Relaxed structures: I41/amd Sn(101) on Pnma ZrGe(010)

6 cells of Sn(101) on 3 of ZrGe(010), with [1-1-1] along [101]; the film is strained by +2.7% and −4.1% in the plane and +1.7% along its normal. The learned potential PET-MAD placed the film on the substrate, for up to three pairs of terminations. DFT then relaxed up to 6 Å on each side of the interface, with the rest of the substrate held and the rest of the film rigid, and the same atoms of each slab alone.

The interface (Ge36Sn60Zr36), relaxed in r2SCAN+rVV10:
132
Lattice="5.3993 7.0806 0 -10.7985 7.0806 0 0 0 38.4" pbc="T T F"
Ge -4.832 3.267 7.368
Ge 0.567 3.267 7.368
Ge -8.663 6.807 7.363
Ge -3.263 6.807 7.363
Ge 2.136 6.807 7.363
Ge -4.832 10.347 7.368
Zr -2.119 2.315 7.649
Zr -5.982 5.848 7.647
Zr -0.583 5.848 7.647
Zr -7.518 9.396 7.649
Zr -2.119 9.396 7.649
Zr -5.982 12.928 7.647
Zr 0.698 1.257 9.398
Zr -3.398 4.797 9.401
Zr 2.002 4.797 9.401
Ge -7.294 7.402 9.45
Ge -1.894 7.402 9.45
Ge 3.505 7.401 9.45
Zr -4.701 8.338 9.398
Zr 0.698 8.338 9.398
Zr -3.398 11.877 9.401
Ge -0.804 3.861 9.454
Ge -6.204 10.941 9.454
Ge -0.805 10.941 9.454
Zr -1.997 2.284 11.377
Ge -4.576 3.203 11.365
Ge 0.823 3.203 11.365
Zr -6.1 5.828 11.378
Zr -0.701 5.828 11.378
Ge -8.918 6.746 11.366
Ge -3.518 6.746 11.366
Ge 1.881 6.746 11.366
Zr -7.396 9.365 11.377
Zr -1.997 9.365 11.377
Ge -4.576 10.284 11.365
Zr -6.1 12.909 11.378
Zr 0.697 1.26 13.312
Ge -0.806 3.86 13.322
Zr -3.393 4.802 13.312
Zr 1.996 4.81 13.326
Ge -7.29 7.402 13.296
Ge -1.876 7.419 13.331
Ge 3.51 7.401 13.347
Zr -4.704 8.343 13.301
Zr 0.716 8.33 13.332
Ge -0.805 10.921 13.321
Ge -6.217 10.963 13.328
Zr -3.393 11.878 13.304
Zr -6.096 5.814 15.211
Ge -8.918 6.752 15.248
Ge -3.517 6.755 15.241
Zr -7.412 9.328 15.224
Ge -4.591 10.299 15.236
Zr -1.989 2.291 15.282
Ge -4.551 3.213 15.274
Ge 0.837 3.207 15.267
Zr -0.694 5.805 15.257
Ge 1.86 6.732 15.339
Zr -2 9.353 15.302
Zr -6.116 12.89 15.317
Zr -4.681 8.338 17.146
Zr 0.681 1.238 17.169
Zr -3.383 4.849 17.215
Ge -7.342 7.295 17.228
Zr 0.612 8.384 17.218
Ge -0.687 11.036 17.21
Zr -3.415 11.895 17.153
Ge -0.663 3.846 17.276
Zr 2.036 4.74 17.286
Ge -1.964 7.279 17.274
Ge 3.364 7.466 17.272
Ge -6.17 10.726 17.254
Sn -2.386 9.659 18.932
Sn -5.774 12.861 18.941
Sn -8.232 9.248 19.232
Sn -4.928 6.538 19.527
Sn -4.529 3.484 19.687
Sn 1.923 7.624 19.739
Sn -1.587 4.296 19.826
Sn -7.867 6.031 19.841
Sn -1.083 7.185 20.008
Sn -5.284 9.696 19.977
Sn -0.456 1.601 20.099
Sn 2.083 4.838 20.397
Sn -3.385 6.967 22.095
Sn -0.596 10.522 22.35
Sn -4.103 12.865 22.387
Sn 2.974 8.145 22.537
Sn -6.946 9.291 22.545
Sn 0.191 4.605 22.65
Sn -2.737 4.084 22.704
Sn -3.481 9.917 22.748
Sn 0.961 1.672 22.771
Sn 3.782 5.232 22.811
Sn -6.228 6.387 22.848
Sn 0.032 7.632 22.822
Sn -0.914 1.317 25.169
Sn -4.513 3.678 25.169
Sn 1.786 4.858 25.169
Sn -8.113 6.038 25.169
Sn -1.814 7.218 25.169
Sn -5.413 9.578 25.169
Sn -1.149 4.304 25.672
Sn -4.749 6.664 25.672
Sn 1.55 7.844 25.672
Sn -8.348 9.024 25.672
Sn -2.049 10.204 25.672
Sn -5.648 12.565 25.672
Sn 0.637 1.618 28.196
Sn -2.962 3.978 28.196
Sn 3.337 5.158 28.196
Sn -6.562 6.338 28.196
Sn -0.262 7.518 28.196
Sn -3.862 9.878 28.196
Sn 0.342 4.595 28.386
Sn -3.258 6.955 28.386
Sn 3.041 8.135 28.386
Sn -6.857 9.315 28.386
Sn -0.558 10.495 28.386
Sn -4.158 12.855 28.386
Sn -1.381 4.266 30.898
Sn -4.981 6.626 30.898
Sn 1.318 7.806 30.898
Sn -8.58 8.986 30.898
Sn -2.281 10.166 30.898
Sn -5.881 12.526 30.898
Sn -0.859 1.329 31.095
Sn -4.459 3.689 31.095
Sn 1.84 4.869 31.095
Sn -8.059 6.05 31.095
Sn -1.759 7.23 31.095
Sn -5.359 9.59 31.095

The strained slab of I41/amd Sn(101) alone (Sn60), relaxed in r2SCAN+rVV10:
60
Lattice="5.3993 7.0806 0 -10.7985 7.0806 0 0 0 25.6" pbc="T T F"
Sn -1.256 4.316 7.259
Sn -4.856 6.676 7.26
Sn 1.447 7.856 7.255
Sn -8.457 9.034 7.261
Sn -2.158 10.216 7.259
Sn -5.756 12.575 7.261
Sn -0.583 1.388 7.363
Sn -4.18 3.75 7.369
Sn 2.119 4.928 7.368
Sn -7.779 6.109 7.369
Sn -1.477 7.291 7.37
Sn -5.08 9.649 7.369
Sn 0.413 4.624 9.841
Sn -3.187 6.985 9.841
Sn 3.113 8.165 9.84
Sn -6.786 9.344 9.842
Sn -0.488 10.525 9.841
Sn -4.086 12.885 9.841
Sn 1.017 1.696 10.139
Sn -2.582 4.057 10.14
Sn 3.718 5.237 10.14
Sn -6.182 6.417 10.14
Sn 0.118 7.597 10.138
Sn -3.483 9.957 10.139
Sn -0.854 1.358 12.547
Sn -4.453 3.719 12.547
Sn 1.846 4.899 12.547
Sn -8.053 6.079 12.547
Sn -1.753 7.259 12.547
Sn -5.353 9.619 12.547
Sn -1.089 4.345 13.05
Sn -4.688 6.705 13.05
Sn 1.611 7.885 13.05
Sn -8.288 9.065 13.05
Sn -1.989 10.245 13.05
Sn -5.588 12.605 13.05
Sn 0.698 1.659 15.573
Sn -2.902 4.019 15.573
Sn 3.397 5.199 15.573
Sn -6.501 6.379 15.573
Sn -0.202 7.559 15.573
Sn -3.802 9.919 15.573
Sn 0.402 4.636 15.763
Sn -3.198 6.996 15.763
Sn 3.101 8.176 15.763
Sn -6.797 9.356 15.763
Sn -0.498 10.536 15.763
Sn -4.098 12.896 15.763
Sn -1.321 4.307 18.276
Sn -4.921 6.667 18.276
Sn 1.378 7.847 18.276
Sn -8.52 9.027 18.276
Sn -2.221 10.207 18.276
Sn -5.821 12.567 18.276
Sn -0.799 1.37 18.473
Sn -4.399 3.73 18.473
Sn 1.9 4.91 18.473
Sn -7.998 6.09 18.473
Sn -1.699 7.271 18.473
Sn -5.299 9.631 18.473

The interface (Ge36Sn60Zr36), relaxed in r2SCAN+rVV10:
132
Lattice="5.3993 7.0806 0 -10.7985 7.0806 0 0 0 38.4" pbc="T T F"
Ge -8.774 6.608 6.784
Ge -3.375 6.608 6.784
Ge 2.025 6.608 6.784
Zr -6.034 5.914 7.112
Zr -0.635 5.914 7.112
Zr -6.034 12.995 7.112
Ge -0.722 3.722 8.594
Ge -7.362 7.641 8.611
Ge -1.963 7.641 8.611
Ge 3.436 7.641 8.611
Ge -6.121 10.802 8.594
Ge -0.722 10.802 8.594
Zr 0.695 1.208 8.848
Zr -4.704 8.289 8.848
Zr 0.695 8.289 8.848
Zr -3.335 4.778 8.885
Zr 2.064 4.778 8.885
Zr -3.335 11.858 8.885
Zr -2.008 2.303 10.709
Ge -4.604 3.218 10.712
Ge 0.795 3.218 10.712
Zr -6.103 5.814 10.661
Zr -0.704 5.814 10.661
Ge -8.888 6.744 10.73
Ge -3.489 6.744 10.73
Ge 1.911 6.744 10.73
Zr -7.407 9.383 10.709
Zr -2.008 9.383 10.709
Ge -4.604 10.299 10.712
Zr -6.103 12.894 10.661
Zr 0.707 1.25 12.65
Ge -0.821 3.882 12.65
Zr -3.406 4.79 12.65
Zr 1.993 4.79 12.65
Ge -7.278 7.422 12.65
Ge -1.878 7.423 12.65
Ge 3.521 7.422 12.65
Zr -4.693 8.33 12.65
Zr 0.707 8.33 12.65
Ge -6.22 10.963 12.65
Ge -0.821 10.963 12.65
Zr -3.406 11.871 12.65
Zr -6.092 5.847 14.544
Zr -1.988 2.268 14.611
Ge -4.588 3.217 14.589
Ge 0.809 3.198 14.641
Zr -0.69 5.836 14.579
Ge -3.483 6.737 14.597
Ge 1.903 6.731 14.613
Ge -8.915 6.758 14.635
Zr -7.402 9.358 14.614
Zr -2.005 9.36 14.59
Ge -4.621 10.263 14.58
Zr -6.109 12.903 14.609
Zr -3.373 11.789 16.429
Zr -3.34 4.795 16.515
Zr -4.655 8.296 16.465
Zr 0.721 8.349 16.474
Zr 0.702 1.25 16.613
Ge -0.716 4 16.583
Ge -6.112 4.054 16.574
Zr 2.055 4.787 16.587
Ge -7.22 7.326 16.585
Ge 3.514 7.333 16.637
Ge -1.835 7.37 16.636
Ge -6.12 11.038 16.651
Zr -2.07 2.415 18.329
Zr -2.016 9.523 18.344
Ge -4.68 3.166 18.457
Zr -7.392 9.305 18.473
Ge -4.714 9.98 18.539
Ge 0.729 3.272 18.585
Sn -8.745 6.517 18.77
Sn -3.441 6.739 18.901
Sn 1.526 6.779 18.853
Sn 4.762 7.319 19.606
Sn 3.389 4.801 19.932
Sn -1.233 4.654 20.202
Sn -0.883 7.631 20.324
Sn -6.048 4.34 20.527
Sn -6.085 7.325 20.454
Sn -3.602 11.275 20.61
Sn -3.146 2.221 21.034
Sn -9.11 8.809 20.977
Sn 2.119 5.182 22.579
Sn -4.108 4.313 22.931
Sn -0.596 1.816 23.037
Sn -7.833 6.503 22.979
Sn -5.035 10.154 23.045
Sn -1.641 7.693 23.162
Sn -0.765 4.787 23.273
Sn -4.567 7.205 23.251
Sn -1.611 10.651 23.493
Sn -5.382 13.089 23.528
Sn 1.934 7.911 23.574
Sn -7.93 9.615 23.608
Sn 0.785 2.084 25.783
Sn -2.815 4.445 25.783
Sn 3.484 5.625 25.783
Sn -6.414 6.805 25.783
Sn -0.115 7.985 25.783
Sn -3.715 10.345 25.783
Sn -2.15 1.53 26.286
Sn -5.75 3.891 26.286
Sn 0.549 5.071 26.286
Sn -9.349 6.251 26.286
Sn -3.05 7.431 26.286
Sn -6.65 9.791 26.286
Sn -1.264 4.745 28.81
Sn -4.863 7.105 28.81
Sn 1.436 8.285 28.81
Sn -8.463 9.465 28.81
Sn -2.164 10.645 28.81
Sn -5.763 13.005 28.81
Sn -0.66 1.821 29
Sn -4.259 4.181 29
Sn 2.04 5.362 29
Sn -7.859 6.542 29
Sn -1.559 7.722 29
Sn -5.159 10.082 29
Sn 0.317 5.033 31.512
Sn -3.283 7.393 31.512
Sn 3.016 8.573 31.512
Sn -6.882 9.753 31.512
Sn -0.583 10.933 31.512
Sn -4.183 13.293 31.512
Sn 0.839 2.096 31.709
Sn -2.761 4.456 31.709
Sn 3.538 5.636 31.709
Sn -6.36 6.816 31.709
Sn -0.061 7.996 31.709
Sn -3.661 10.357 31.709
